Relaxed crystal structures

CaIr3Ga2 (P6/mmm), relaxed in r2SCAN:
{"group": "P6/mmm", "cell": {"a": 5.545, "c": 3.877}, "sites": [["Ca", "1a", 0, 0, 0], ["Ga", "2c", "1/3", "2/3", 0], ["Ir", "3g", 0.5, 0, 0.5]]}

CaIr3Si2 (P6/mmm), relaxed in r2SCAN:
{"group": "P6/mmm", "cell": {"a": 5.582, "c": 3.619}, "sites": [["Ca", "1a", 0, 0, 0], ["Si", "2c", "1/3", "2/3", 0], ["Ir", "3g", 0.5, 0, 0.5]]}

CaIr3GaGe (P-6m2), relaxed in r2SCAN:
{"group": "P-6m2", "cell": {"a": 5.604, "c": 3.799}, "sites": [["Ca", "1a", 0, 0, 0], ["Ga", "1c", "1/3", "2/3", 0], ["Ge", "1e", "2/3", "1/3", 0], ["Ir", "3k", 0.5, 0.5, 0.5]]}

Ca2Ir3Zn14 (R-3m), relaxed in r2SCAN:
{"group": "R-3m", "cell": {"a": 8.923, "c": 13.14}, "sites": [["Ca", "6c", 0, 0, 0.3298], ["Ir", "9d", 0.5, 0, 0.5], ["Zn", "6c", 0, 0, 0.1037], ["Zn", "18f", 0.2914, 0, 0], ["Zn", "18h", 0.4982, 0.5018, 0.1514]]}
